Relaxed structures: Pm-3m RbCaF3(100) on I4/mmm Rb2CaH4(001)

1 cell of RbCaF3(100) on 1 of Rb2CaH4(001), with [001] along [010]; the film is strained by +0.5% and +0.5% in the plane and +0.1% along its normal. The learned potential PET-MAD placed the film on the substrate, for up to three pairs of terminations. DFT then relaxed up to 6 Å on each side of the interface, with the rest of the substrate held and the rest of the film rigid, and the same atoms of each slab alone.

The interface (8 Ca, 15 F, 12 H and 11 Rb atoms), relaxed in r2SCAN+rVV10:
46
Lattice="4.459 0 0 0 4.459 0 0 0 56" pbc="T T F"
H 0 4.451 7.314
Rb 2.23 2.224 7.41
H 2.227 0.002 9.623
Ca 4.458 0.001 9.606
H 0.004 2.231 9.626
Rb 2.229 2.229 11.78
H 0 0 11.903
H 2.229 2.229 14.656
Rb 0 0 14.779
H 2.229 0 16.958
H 0 2.229 16.958
Ca 2.229 2.229 16.958
Rb 0 0 19.136
H 2.229 2.229 19.26
H 0 0 22.012
Rb 2.229 2.229 22.136
Ca 0.002 0 24.286
H 2.231 0 24.324
H 0.001 2.229 24.323
H 0.004 0 26.525
Rb 2.233 2.23 26.628
Ca 0.005 0 28.752
F 0.006 2.23 28.787
F 2.235 4.458 28.787
Rb 2.235 2.233 30.971
F 0.006 4.458 30.961
Ca 0.006 0.001 33.166
F 2.236 0.001 33.166
F 0.006 2.23 33.166
F 0.006 0.001 35.386
Rb 2.236 2.23 35.386
Ca 0.006 0.001 37.607
F 2.236 0.001 37.607
F 0.006 2.23 37.607
F 0.006 0.001 39.827
Rb 2.236 2.23 39.827
Ca 0.006 0.001 42.047
F 2.236 0.001 42.047
F 0.006 2.23 42.047
Rb 2.23 2.226 44.225
F 0.008 0.004 44.258
F 0.004 2.231 46.448
Ca 0.002 4.458 46.487
F 2.233 4.456 46.453
Rb 2.235 2.229 48.457
F 0.005 0.005 48.685

The strained slab of Pm-3m RbCaF3(100) alone (5 Ca, 15 F and 5 Rb atoms), relaxed in r2SCAN+rVV10:
25
Lattice="4.459 0 0 0 4.459 0 0 0 33.6" pbc="T T F"
Ca 0.004 0.004 6.862
F 2.233 0.003 6.875
F 0.003 2.233 6.871
F 0.007 0 9.017
Rb 2.233 2.24 8.989
Ca 0.008 0.003 11.232
F 2.237 0.003 11.232
F 0.008 2.233 11.232
F 0.008 0.003 13.452
Rb 2.237 2.233 13.452
Ca 0.008 0.003 15.672
F 2.237 0.003 15.672
F 0.008 2.233 15.672
F 0.008 0.003 17.893
Rb 2.237 2.233 17.893
Ca 0.008 0.003 20.113
F 2.237 0.003 20.113
F 0.008 2.233 20.113
F 0.009 0.007 22.324
Rb 2.231 2.229 22.291
F 2.234 0 24.519
F 0.005 2.233 24.514
Ca 0.004 0.002 24.552
Rb 2.237 2.232 26.522
F 0.006 0.008 26.75

The interface (8 Ca, 15 F, 12 H and 11 Rb atoms), relaxed in r2SCAN+rVV10:
46
Lattice="4.459 0 0 0 4.459 0 0 0 56" pbc="T T F"
H 0 4.451 7.105
Rb 2.23 2.224 7.202
H 2.227 0.002 9.415
Ca 4.458 0.001 9.398
H 0.004 2.231 9.418
Rb 2.229 2.229 11.571
H 0 0 11.695
H 2.229 2.229 14.447
Rb 0 0 14.571
H 2.229 0 16.749
H 0 2.229 16.749
Ca 2.229 2.229 16.749
Rb 0 0 18.928
H 2.229 2.229 19.051
H 0 0 21.804
Rb 2.229 2.229 21.927
H 4.456 2.224 24.099
H 2.226 4.454 24.1
Ca 4.456 4.454 24.096
Rb 2.223 2.218 26.261
H 4.453 4.448 26.4
F 2.204 2.188 28.982
Rb 4.44 4.426 29.216
Ca 2.205 2.189 31.187
F 4.435 2.189 31.24
F 2.207 4.418 31.24
F 2.205 2.185 33.41
Rb 4.429 4.42 33.431
Ca 2.202 2.186 35.614
F 4.431 2.186 35.614
F 2.202 4.415 35.614
F 2.202 2.186 37.834
Rb 4.431 4.415 37.834
Ca 2.202 2.186 40.055
F 4.431 2.186 40.055
F 2.202 4.415 40.055
F 2.202 2.186 42.275
Rb 4.431 4.415 42.275
Ca 2.202 2.186 44.495
F 4.431 2.186 44.495
F 2.202 4.415 44.495
F 2.202 2.187 46.713
Rb 4.428 4.415 46.736
Ca 2.2 2.184 48.868
F 4.429 2.184 48.87
F 2.194 4.414 48.876

The strained slab of Pm-3m RbCaF3(100) alone (5 Ca, 15 F and 5 Rb atoms), relaxed in r2SCAN+rVV10:
25
Lattice="4.459 0 0 0 4.459 0 0 0 33.6" pbc="T T F"
F 2.19 2.179 6.862
Rb 4.419 4.402 7.082
Ca 2.19 2.174 9.05
F 4.419 2.171 9.093
F 2.189 4.404 9.096
F 2.191 2.176 11.28
Rb 4.42 4.406 11.311
Ca 2.192 2.176 13.488
F 4.421 2.176 13.488
F 2.192 4.405 13.488
F 2.192 2.176 15.708
Rb 4.421 4.405 15.708
Ca 2.192 2.176 17.928
F 4.421 2.176 17.928
F 2.192 4.405 17.928
F 2.192 2.176 20.149
Rb 4.421 4.405 20.149
Ca 2.192 2.176 22.369
F 4.421 2.176 22.369
F 2.192 4.405 22.369
F 2.192 2.177 24.587
Rb 4.418 4.405 24.61
Ca 2.19 2.174 26.741
F 4.419 2.174 26.744
F 2.184 4.404 26.75
